Relaxed crystal structures

Ca3Al2O6 (R-3), relaxed in r2SCAN:
{"group": "R-3", "cell": {"a": 10.846, "c": 26.474}, "sites": [["Ca", "6c", 0, 0, 0.1286], ["Ca", "6c", 0, 0, 0.247], ["Ca", "6c", 0, 0, 0.3662], ["Ca", "9d", 0.5, 0, 0.5], ["Ca", "9e", 0.5, 0, 0], ["Ca", "18f", -0.0084, 0.489, 0.2433], ["Al", "18f", 0.0254, 0.5294, 0.1329], ["Al", "18f", 0.0257, 0.5275, 0.6345], ["O", "18f", 0.002, 0.2607, 0.4891], ["O", "18f", 0.0433, 0.2804, 0.0159], ["O", "18f", 0.0615, 0.178, 0.1869], ["O", "18f", 0.0464, 0.1769, 0.6957], ["O", "18f", 0.0823, 0.2235, 0.9109], ["O", "18f", 0.0646, 0.8431, 0.4091]]}

Sr3Al2O6 (R3c), relaxed in r2SCAN:
{"group": "R3c", "cell": {"a": 11.227, "c": 27.773}, "sites": [["Sr", "6a", 0, 0, 0], ["Sr", "6a", 0, 0, 0.123], ["Sr", "6a", 0, 0, 0.2469], ["Sr", "18b", 0.0061, 0.4939, 0.3718], ["Sr", "18b", 0.1596, 0.3388, 0.9555], ["Al", "18b", 0.0295, 0.51, 0.5092], ["Al", "18b", 0.1801, 0.3606, 0.0703], ["O", "18b", 0.0174, 0.2491, 0.3826], ["O", "18b", 0.0662, 0.1848, 0.0619], ["O", "18b", 0.0748, 0.3886, 0.5295], ["O", "18b", 0.0953, 0.2283, 0.286], ["O", "18b", 0.1842, 0.4356, 0.6263], ["O", "18b", 0.1855, 0.0908, 0.6868]]}
